Relaxed structures from a DFT study of Pt on Al's site at the antiphase boundary on (110) in RuAl (Pm-3m)

They can include metastable forms and reference structures, such as a clean host or a free molecule. Learned potentials proposed many of the starting structures, and made any amorphous part.

A guest at one site (Al65PtRu66), relaxed in r2SCAN:
132
Lattice="0 8.4377 0 -8.9495 0 0 -1.4916 0.5593 23.3739" pbc="T T T"
Ru -8.938 1.824 0.943
Ru -5.959 1.823 0.943
Ru -2.975 1.824 0.944
Al -7.449 3.935 0.946
Al -4.469 3.934 0.946
Al -1.481 3.934 0.946
Ru -8.939 6.044 0.945
Ru -5.959 6.044 0.945
Ru -2.975 6.042 0.946
Al -7.45 8.153 0.95
Al -4.466 8.153 0.952
Al -1.483 8.153 0.951
Al -1.477 1.84 3.049
Al -7.447 1.845 3.058
Al -4.47 1.839 3.051
Ru -2.973 3.95 3.052
Ru -8.939 3.951 3.055
Ru -5.955 3.951 3.056
Al -7.448 6.056 3.063
Al -4.468 6.061 3.056
Al -1.479 6.06 3.055
Ru -8.937 8.168 3.06
Ru -5.959 8.168 3.06
Ru -2.973 8.168 3.062
Ru -2.971 1.851 5.145
Ru -8.944 1.843 5.16
Ru -5.951 1.844 5.161
Al -7.448 3.962 5.167
Al -4.474 3.962 5.16
Al -1.472 3.962 5.158
Ru -8.942 6.079 5.169
Ru -5.952 6.081 5.17
Ru -2.972 6.074 5.157
Al -7.448 8.18 5.186
Al -4.471 8.18 5.187
Al -1.476 8.179 5.188
Al -4.448 1.848 7.225
Al -1.499 1.846 7.226
Al -7.45 1.877 7.224
Al -7.449 6.047 7.245
Al -4.466 6.08 7.248
Al -1.482 6.081 7.247
Ru -8.952 3.963 7.294
Ru -5.946 3.962 7.293
Ru -2.972 3.968 7.261
Ru -2.975 8.172 7.296
Ru -8.899 8.19 7.361
Ru -5.999 8.191 7.362
Al -7.449 3.997 9.324
Al -4.427 4.021 9.317
Al -1.52 4.018 9.318
Al -4.469 8.207 9.347
Al -1.477 8.209 9.347
Ru -8.992 1.935 9.408
Ru -5.908 1.934 9.406
Ru -2.977 1.875 9.453
Ru -8.932 6.074 9.459
Ru -5.969 6.075 9.461
Ru -2.973 6.087 9.471
Pt -7.447 8.275 9.649
Ru -7.451 2.293 11.527
Ru -4.481 2.315 11.547
Ru -1.476 2.316 11.549
Ru -7.453 6.502 11.624
Ru -4.47 6.543 11.574
Ru -1.487 6.543 11.573
Al -8.925 4.412 11.715
Al -5.982 4.412 11.713
Al -2.978 4.422 11.734
Al -2.979 8.644 11.736
Al -8.95 8.626 11.756
Al -5.956 8.626 11.759
Al -8.941 2.328 13.779
Al -5.965 2.328 13.779
Al -2.978 2.337 13.781
Ru -7.453 4.421 13.764
Ru -4.475 4.44 13.753
Ru -1.484 4.44 13.755
Al -8.944 6.543 13.802
Al -5.963 6.543 13.802
Al -2.978 6.553 13.792
Ru -7.454 8.658 13.781
Ru -4.466 8.665 13.773
Ru -1.491 8.665 13.772
Ru -7.454 2.333 15.888
Ru -4.473 2.338 15.881
Ru -1.486 2.338 15.882
Al -8.944 4.447 15.881
Al -5.963 4.446 15.882
Al -2.979 4.446 15.876
Ru -7.455 6.553 15.89
Ru -4.469 6.553 15.887
Ru -1.491 6.553 15.887
Al -8.949 8.664 15.889
Al -5.959 8.664 15.889
Al -2.979 8.668 15.89
Al -8.947 2.349 17.991
Al -5.96 2.349 17.991
Al -2.979 2.349 17.987
Ru -7.454 4.459 17.999
Ru -4.47 4.459 17.996
Ru -1.488 4.459 17.996
Al -8.946 6.568 17.991
Al -5.961 6.568 17.992
Al -2.98 6.568 17.992
Ru -7.454 8.678 18.001
Ru -4.471 8.678 18.002
Ru -1.488 8.678 18
Ru -7.452 2.364 20.102
Ru -4.469 2.364 20.103
Ru -1.487 2.364 20.102
Al -8.945 4.472 20.105
Al -5.959 4.472 20.106
Al -2.978 4.472 20.105
Ru -7.453 6.582 20.102
Ru -4.47 6.583 20.104
Ru -1.487 6.582 20.102
Al -8.945 8.691 20.109
Al -5.961 8.691 20.109
Al -2.978 8.691 20.108
Al -8.943 2.373 22.208
Al -5.959 2.373 22.21
Al -2.976 2.373 22.211
Ru -7.451 4.482 22.212
Ru -4.467 4.483 22.214
Ru -1.485 4.482 22.212
Al -8.943 6.592 22.21
Al -5.96 6.592 22.211
Al -2.976 6.592 22.212
Ru -7.451 8.702 22.214
Ru -4.468 8.701 22.216
Ru -1.486 8.701 22.214

A guest at one site (Al65PtRu66), relaxed in r2SCAN:
132
Lattice="0 8.4377 0 -8.9495 0 0 -1.4916 0.5593 23.3739" pbc="T T T"
Ru -8.937 1.818 0.929
Ru -5.957 1.818 0.928
Ru -2.972 1.818 0.917
Al -7.448 3.931 0.942
Al -4.466 3.929 0.935
Al -1.479 3.929 0.935
Ru -8.938 6.038 0.94
Ru -5.955 6.037 0.941
Ru -2.972 6.037 0.939
Al -7.448 8.146 0.942
Al -4.465 8.148 0.935
Al -1.48 8.147 0.936
Al -7.446 1.821 3.04
Al -4.443 1.821 3.016
Al -1.501 1.821 3.017
Ru -8.941 3.921 3.049
Ru -5.951 3.923 3.047
Ru -2.971 3.938 3.038
Al -1.468 6.04 3.049
Ru -2.972 8.141 3.038
Ru -8.941 8.158 3.048
Ru -5.95 8.158 3.047
Al -7.447 6.04 3.055
Al -4.475 6.041 3.051
Ru -8.951 1.821 5.146
Ru -5.942 1.822 5.143
Ru -2.972 1.822 5.144
Ru -2.969 6.041 5.141
Al -7.446 3.934 5.152
Al -4.457 3.932 5.152
Al -1.488 3.93 5.152
Ru -8.945 6.042 5.171
Ru -5.949 6.042 5.169
Al -7.446 8.143 5.153
Al -4.457 8.145 5.153
Al -1.487 8.147 5.153
Al -4.422 6.033 7.249
Pt -7.447 1.819 7.274
Al -4.464 1.812 7.255
Al -1.483 1.813 7.256
Ru -8.954 3.946 7.272
Ru -5.941 3.947 7.273
Ru -2.975 3.923 7.28
Al -7.448 6.03 7.251
Al -1.525 6.031 7.251
Ru -8.95 8.121 7.277
Ru -5.946 8.121 7.28
Ru -2.972 8.144 7.278
Al -7.447 3.935 9.313
Al -4.458 3.952 9.321
Al -1.485 3.952 9.322
Al -7.446 8.177 9.317
Al -4.454 8.164 9.321
Al -1.488 8.164 9.321
Ru -8.957 1.816 9.502
Ru -5.933 1.816 9.504
Ru -2.97 1.829 9.493
Ru -8.944 6.049 9.458
Ru -5.95 6.048 9.458
Ru -2.971 6.045 9.481
Ru -7.455 2.374 11.589
Ru -4.463 2.365 11.593
Ru -1.497 2.367 11.594
Ru -7.452 6.576 11.555
Ru -4.473 6.578 11.57
Ru -1.483 6.577 11.572
Al -8.944 4.457 11.731
Al -5.962 4.457 11.73
Al -2.977 4.462 11.734
Al -8.946 8.681 11.726
Al -5.961 8.681 11.726
Al -2.976 8.672 11.733
Al -8.943 2.388 13.798
Al -5.96 2.388 13.798
Al -2.976 2.389 13.804
Ru -7.45 4.497 13.768
Ru -4.468 4.498 13.768
Ru -1.484 4.498 13.769
Al -8.94 6.606 13.789
Al -5.962 6.607 13.787
Al -2.976 6.606 13.792
Ru -7.451 8.714 13.762
Ru -4.467 8.714 13.763
Ru -1.484 8.713 13.765
Ru -7.452 2.377 15.888
Ru -4.469 2.377 15.889
Ru -1.485 2.377 15.889
Al -8.943 4.49 15.881
Al -5.96 4.489 15.883
Al -2.977 4.49 15.883
Ru -7.451 6.598 15.886
Ru -4.47 6.598 15.884
Ru -1.484 6.598 15.886
Al -8.942 8.708 15.88
Al -5.96 8.709 15.881
Al -2.977 8.708 15.882
Al -8.943 2.38 17.989
Al -5.961 2.38 17.989
Al -2.977 2.38 17.989
Ru -7.453 4.491 17.994
Ru -4.469 4.49 17.994
Ru -1.485 4.491 17.993
Al -8.943 6.599 17.989
Al -5.959 6.599 17.989
Al -2.979 6.599 17.988
Ru -7.453 8.708 17.994
Ru -4.47 8.709 17.994
Ru -1.485 8.709 17.994
Ru -7.453 2.383 20.095
Ru -4.468 2.383 20.096
Ru -1.484 2.383 20.095
Al -8.942 4.491 20.099
Al -5.96 4.491 20.099
Al -2.976 4.491 20.099
Ru -7.451 6.602 20.099
Ru -4.469 6.602 20.1
Ru -1.486 6.602 20.098
Al -8.943 8.71 20.1
Al -5.96 8.711 20.099
Al -2.976 8.711 20.099
Al -8.941 2.379 22.2
Al -5.961 2.38 22.196
Al -2.971 2.38 22.196
Ru -7.45 4.49 22.203
Ru -4.466 4.49 22.204
Ru -1.482 4.489 22.203
Al -8.941 6.599 22.205
Al -5.958 6.599 22.208
Al -2.974 6.598 22.208
Ru -7.45 8.707 22.204
Ru -4.466 8.707 22.204
Ru -1.483 8.707 22.203

A guest at one site (Al65PtRu66), relaxed in r2SCAN:
132
Lattice="0 8.4377 0 -8.9495 0 0 -1.4916 0.5593 23.3739" pbc="T T T"
Ru -8.943 1.799 0.947
Ru -5.951 1.8 0.946
Ru -2.973 1.818 0.935
Al -7.449 3.919 0.947
Al -4.477 3.919 0.939
Al -1.468 3.919 0.937
Ru -8.943 6.037 0.946
Ru -5.951 6.036 0.945
Ru -2.973 6.018 0.935
Al -7.448 8.138 0.926
Al -4.44 8.138 0.903
Al -1.507 8.138 0.901
Ru -2.97 3.921 3.031
Ru -8.957 8.139 3.022
Ru -5.937 8.14 3.022
Ru -2.97 8.14 3.037
Al -7.447 1.815 3.057
Al -4.455 1.815 3.052
Al -1.489 1.815 3.052
Ru -8.947 3.921 3.063
Ru -5.946 3.921 3.061
Al -7.446 6.027 3.054
Al -4.456 6.029 3.051
Al -1.488 6.028 3.051
Pt -7.447 8.144 5.15
Ru -8.954 1.832 5.165
Ru -5.939 1.832 5.165
Ru -2.972 1.806 5.164
Al -7.447 3.922 5.156
Al -4.417 3.922 5.159
Al -1.527 3.923 5.161
Ru -8.953 6.016 5.163
Ru -5.939 6.016 5.163
Ru -2.973 6.043 5.164
Al -4.472 8.141 5.161
Al -1.473 8.14 5.163
Al -7.448 1.807 7.258
Al -4.457 1.809 7.265
Al -1.489 1.81 7.265
Ru -8.946 3.917 7.262
Ru -5.949 3.917 7.262
Ru -2.974 3.918 7.297
Al -7.448 6.026 7.257
Al -4.46 6.024 7.264
Al -1.487 6.022 7.263
Ru -8.957 8.137 7.305
Ru -5.941 8.138 7.304
Ru -2.974 8.135 7.296
Al -7.446 3.951 9.305
Al -4.479 3.95 9.319
Al -1.464 3.951 9.318
Al -7.447 8.168 9.332
Al -4.44 8.172 9.356
Al -1.504 8.172 9.358
Ru -8.937 1.823 9.476
Ru -5.954 1.821 9.476
Ru -2.97 1.839 9.484
Ru -2.972 6.035 9.481
Ru -8.94 6.053 9.476
Ru -5.953 6.054 9.475
Ru -7.452 2.354 11.572
Ru -4.47 2.356 11.578
Ru -1.486 2.355 11.577
Ru -7.452 6.572 11.576
Ru -4.471 6.576 11.578
Ru -1.487 6.576 11.577
Al -8.943 4.45 11.73
Al -5.963 4.45 11.73
Al -2.977 4.45 11.73
Al -8.944 8.671 11.739
Al -5.96 8.671 11.739
Al -2.977 8.674 11.748
Al -8.941 2.379 13.792
Al -5.961 2.379 13.793
Al -2.975 2.378 13.794
Ru -7.451 4.486 13.768
Ru -4.468 4.486 13.766
Ru -1.484 4.486 13.767
Al -8.942 6.596 13.793
Al -5.96 6.596 13.794
Al -2.976 6.597 13.795
Ru -7.45 8.705 13.77
Ru -4.468 8.705 13.774
Ru -1.483 8.705 13.773
Ru -7.453 2.371 15.888
Ru -4.469 2.37 15.888
Ru -1.485 2.371 15.887
Al -8.943 4.482 15.883
Al -5.959 4.481 15.883
Al -2.978 4.482 15.884
Ru -7.453 6.588 15.888
Ru -4.469 6.589 15.887
Ru -1.485 6.587 15.887
Al -8.943 8.7 15.884
Al -5.962 8.7 15.886
Al -2.976 8.7 15.886
Al -8.944 2.372 17.99
Al -5.961 2.372 17.99
Al -2.977 2.372 17.99
Ru -7.453 4.483 17.996
Ru -4.47 4.482 17.997
Ru -1.487 4.482 17.996
Al -8.944 6.591 17.99
Al -5.961 6.591 17.99
Al -2.977 6.591 17.99
Ru -7.454 8.701 17.993
Ru -4.47 8.701 17.993
Ru -1.485 8.702 17.993
Ru -7.453 2.376 20.1
Ru -4.469 2.376 20.099
Ru -1.484 2.375 20.1
Al -8.943 4.484 20.1
Al -5.961 4.484 20.104
Al -2.975 4.484 20.103
Ru -7.453 6.594 20.1
Ru -4.469 6.594 20.099
Ru -1.485 6.594 20.099
Al -8.943 8.702 20.096
Al -5.964 8.703 20.09
Al -2.972 8.703 20.091
Al -8.941 2.372 22.215
Al -5.96 2.372 22.206
Al -2.973 2.373 22.207
Ru -7.452 4.48 22.208
Ru -4.467 4.481 22.207
Ru -1.48 4.48 22.207
Al -8.941 6.589 22.214
Al -5.96 6.589 22.206
Al -2.973 6.588 22.207
Ru -7.451 8.699 22.196
Ru -4.467 8.699 22.183
Ru -1.482 8.699 22.195

A guest at one site (Al65PtRu66), relaxed in r2SCAN:
132
Lattice="0 8.4377 0 -8.9495 0 0 -1.4916 0.5593 23.3739" pbc="T T T"
Ru -8.956 1.824 0.942
Ru -5.936 1.824 0.942
Ru -2.971 1.797 0.942
Al -7.447 3.915 0.941
Al -4.416 3.915 0.94
Al -1.528 3.916 0.942
Ru -8.957 6.005 0.942
Ru -5.936 6.004 0.943
Ru -2.972 6.03 0.942
Pt -7.446 8.133 0.944
Al -4.473 8.135 0.941
Al -1.473 8.134 0.939
Ru -8.943 3.915 3.035
Ru -5.946 3.915 3.034
Al -7.446 1.807 3.052
Al -4.455 1.809 3.06
Al -1.487 1.811 3.06
Ru -2.973 3.915 3.067
Al -7.446 6.023 3.052
Al -4.454 6.022 3.061
Al -1.489 6.02 3.06
Ru -8.959 8.133 3.076
Ru -5.934 8.133 3.077
Ru -2.969 8.134 3.061
Ru -8.94 1.801 5.157
Ru -5.952 1.8 5.157
Ru -2.97 1.818 5.168
Al -7.445 3.917 5.157
Al -4.477 3.916 5.165
Al -1.467 3.916 5.164
Ru -8.942 6.037 5.157
Ru -5.951 6.038 5.157
Ru -2.97 6.019 5.169
Al -7.447 8.136 5.176
Al -4.438 8.135 5.201
Al -1.504 8.135 5.201
Al -7.447 6.016 7.249
Al -7.447 1.801 7.251
Al -4.465 1.8 7.258
Al -1.479 1.799 7.259
Ru -8.938 3.91 7.28
Ru -5.956 3.91 7.281
Ru -2.972 3.91 7.281
Al -4.465 6.017 7.258
Al -1.479 6.017 7.259
Ru -8.938 8.129 7.293
Ru -5.957 8.129 7.293
Ru -2.973 8.129 7.304
Al -7.446 3.945 9.317
Al -4.463 3.945 9.316
Al -1.479 3.945 9.315
Al -7.446 8.164 9.324
Al -4.467 8.164 9.33
Al -1.475 8.164 9.33
Ru -8.936 1.822 9.475
Ru -5.955 1.822 9.475
Ru -2.97 1.822 9.476
Ru -8.936 6.039 9.475
Ru -5.956 6.04 9.475
Ru -2.97 6.039 9.476
Ru -7.451 2.357 11.572
Ru -4.47 2.356 11.571
Ru -1.484 2.355 11.572
Ru -7.453 6.575 11.572
Ru -4.47 6.575 11.571
Ru -1.486 6.575 11.572
Al -8.944 4.451 11.727
Al -5.96 4.452 11.727
Al -2.977 4.451 11.728
Al -8.943 8.672 11.728
Al -5.961 8.672 11.728
Al -2.977 8.671 11.728
Al -8.942 2.378 13.788
Al -5.959 2.377 13.788
Al -2.976 2.377 13.788
Ru -7.451 4.485 13.764
Ru -4.468 4.485 13.764
Ru -1.485 4.485 13.764
Al -8.942 6.596 13.788
Al -5.96 6.596 13.788
Al -2.975 6.596 13.788
Ru -7.452 8.705 13.761
Ru -4.467 8.704 13.761
Ru -1.483 8.704 13.761
Ru -7.452 2.368 15.882
Ru -4.469 2.368 15.882
Ru -1.485 2.368 15.882
Al -8.943 4.479 15.878
Al -5.96 4.48 15.882
Al -2.976 4.479 15.882
Ru -7.453 6.586 15.882
Ru -4.469 6.586 15.882
Ru -1.484 6.586 15.882
Al -8.943 8.698 15.875
Al -5.964 8.698 15.87
Al -2.973 8.698 15.87
Al -8.944 2.369 17.991
Al -5.962 2.37 17.985
Al -2.974 2.371 17.985
Ru -7.455 4.479 17.994
Ru -4.469 4.479 17.994
Ru -1.482 4.479 17.993
Al -8.944 6.588 17.991
Al -5.962 6.587 17.985
Al -2.975 6.586 17.985
Ru -7.453 8.698 17.982
Ru -4.468 8.698 17.97
Ru -1.485 8.698 17.982
Ru -7.449 2.364 20.101
Ru -4.469 2.381 20.09
Ru -1.487 2.363 20.101
Al -8.943 4.48 20.109
Al -5.972 4.48 20.099
Al -2.962 4.48 20.097
Ru -7.449 6.598 20.101
Ru -4.469 6.581 20.09
Ru -1.487 6.599 20.101
Al -8.942 8.699 20.088
Al -5.937 8.699 20.063
Al -2.999 8.699 20.063
Al -8.94 2.368 22.21
Al -5.95 2.37 22.202
Al -2.981 2.369 22.202
Ru -7.441 4.477 22.222
Ru -4.464 4.476 22.189
Ru -1.492 4.476 22.223
Al -8.941 6.584 22.211
Al -5.949 6.582 22.202
Al -2.982 6.583 22.201
Ru -7.429 8.695 22.181
Ru -4.467 8.695 22.194
Ru -1.502 8.695 22.181

A guest at one site (Al65PtRu66), relaxed in r2SCAN:
132
Lattice="0 8.4377 0 -8.9495 0 0 -1.4916 0.5593 23.3739" pbc="T T T"
Al -7.447 3.926 0.947
Ru -8.946 6.032 0.938
Ru -5.946 6.032 0.936
Al -7.448 8.141 0.946
Ru -8.958 1.815 0.978
Ru -5.937 1.814 0.978
Ru -2.971 1.813 0.961
Al -4.456 3.927 0.955
Al -1.49 3.928 0.954
Ru -2.973 6.033 0.968
Al -4.457 8.141 0.953
Al -1.487 8.139 0.954
Al -7.447 1.816 3.076
Al -4.439 1.816 3.1
Al -1.503 1.816 3.099
Ru -8.94 3.917 3.053
Ru -5.952 3.916 3.053
Ru -2.97 3.934 3.064
Al -7.445 6.035 3.057
Al -4.475 6.035 3.065
Al -1.468 6.035 3.064
Ru -2.97 8.135 3.063
Ru -8.94 8.15 3.053
Ru -5.952 8.151 3.053
Ru -8.937 1.818 5.179
Ru -5.955 1.818 5.179
Ru -2.972 1.818 5.189
Al -7.446 3.926 5.166
Al -4.465 3.927 5.172
Al -1.479 3.926 5.173
Ru -8.936 6.037 5.167
Ru -5.956 6.037 5.168
Ru -2.971 6.037 5.167
Al -7.446 8.144 5.165
Al -4.465 8.143 5.171
Al -1.479 8.143 5.172
Al -7.447 1.809 7.267
Al -4.467 1.809 7.272
Al -1.477 1.809 7.272
Ru -8.938 3.921 7.289
Ru -5.957 3.92 7.289
Ru -2.972 3.92 7.289
Al -7.446 6.027 7.264
Al -4.464 6.027 7.262
Al -1.481 6.027 7.261
Ru -8.938 8.137 7.288
Ru -5.956 8.138 7.288
Ru -2.972 8.138 7.289
Al -7.445 3.954 9.324
Al -4.462 3.954 9.323
Al -1.478 3.954 9.324
Al -7.445 8.172 9.324
Al -4.461 8.171 9.324
Al -1.479 8.172 9.324
Ru -8.935 1.829 9.481
Ru -5.953 1.829 9.481
Ru -2.969 1.83 9.481
Ru -2.969 6.049 9.48
Ru -8.936 6.051 9.479
Ru -5.953 6.05 9.48
Ru -7.453 2.364 11.576
Ru -4.47 2.364 11.576
Ru -1.486 2.364 11.576
Ru -7.452 6.58 11.577
Ru -4.47 6.582 11.577
Ru -1.486 6.581 11.577
Al -8.944 4.459 11.733
Al -5.96 4.46 11.733
Al -2.977 4.46 11.733
Al -8.943 8.677 11.733
Al -5.96 8.677 11.733
Al -2.976 8.678 11.734
Al -8.941 2.385 13.789
Al -5.962 2.385 13.785
Al -2.972 2.385 13.785
Ru -7.451 4.494 13.769
Ru -4.467 4.493 13.768
Ru -1.483 4.493 13.769
Al -8.942 6.604 13.792
Al -5.958 6.604 13.795
Al -2.975 6.604 13.795
Ru -7.45 8.71 13.768
Ru -4.467 8.711 13.767
Ru -1.482 8.711 13.768
Ru -7.451 2.375 15.878
Ru -4.468 2.375 15.868
Ru -1.484 2.375 15.878
Al -8.943 4.487 15.892
Al -5.961 4.488 15.885
Al -2.975 4.488 15.885
Ru -7.453 6.594 15.89
Ru -4.468 6.594 15.89
Ru -1.483 6.594 15.889
Al -8.943 8.705 15.891
Al -5.96 8.705 15.884
Al -2.974 8.704 15.885
Al -8.942 2.377 17.981
Al -5.937 2.377 17.958
Al -3 2.377 17.957
Ru -7.449 4.48 18.004
Ru -4.469 4.496 17.993
Ru -1.488 4.479 18.004
Al -8.944 6.596 18
Al -5.971 6.596 17.993
Al -2.964 6.596 17.992
Ru -7.448 8.713 18.003
Ru -4.469 8.697 17.993
Ru -1.488 8.715 18.004
Ru -7.432 2.378 20.079
Ru -4.469 2.38 20.096
Ru -1.503 2.378 20.079
Al -8.941 4.489 20.111
Al -5.952 4.491 20.103
Al -2.982 4.49 20.103
Ru -7.443 6.599 20.119
Ru -4.466 6.597 20.089
Ru -1.493 6.599 20.121
Al -8.942 8.705 20.11
Al -5.95 8.702 20.103
Al -2.984 8.704 20.102
Pt -8.94 2.376 22.215
Al -5.968 2.375 22.217
Al -2.964 2.377 22.214
Ru -7.431 4.505 22.217
Ru -4.467 4.477 22.215
Ru -1.5 4.505 22.216
Al -8.94 6.595 22.215
Al -5.91 6.595 22.214
Al -3.021 6.594 22.217
Ru -7.431 8.684 22.215
Ru -4.464 8.712 22.216
Ru -1.5 8.685 22.214
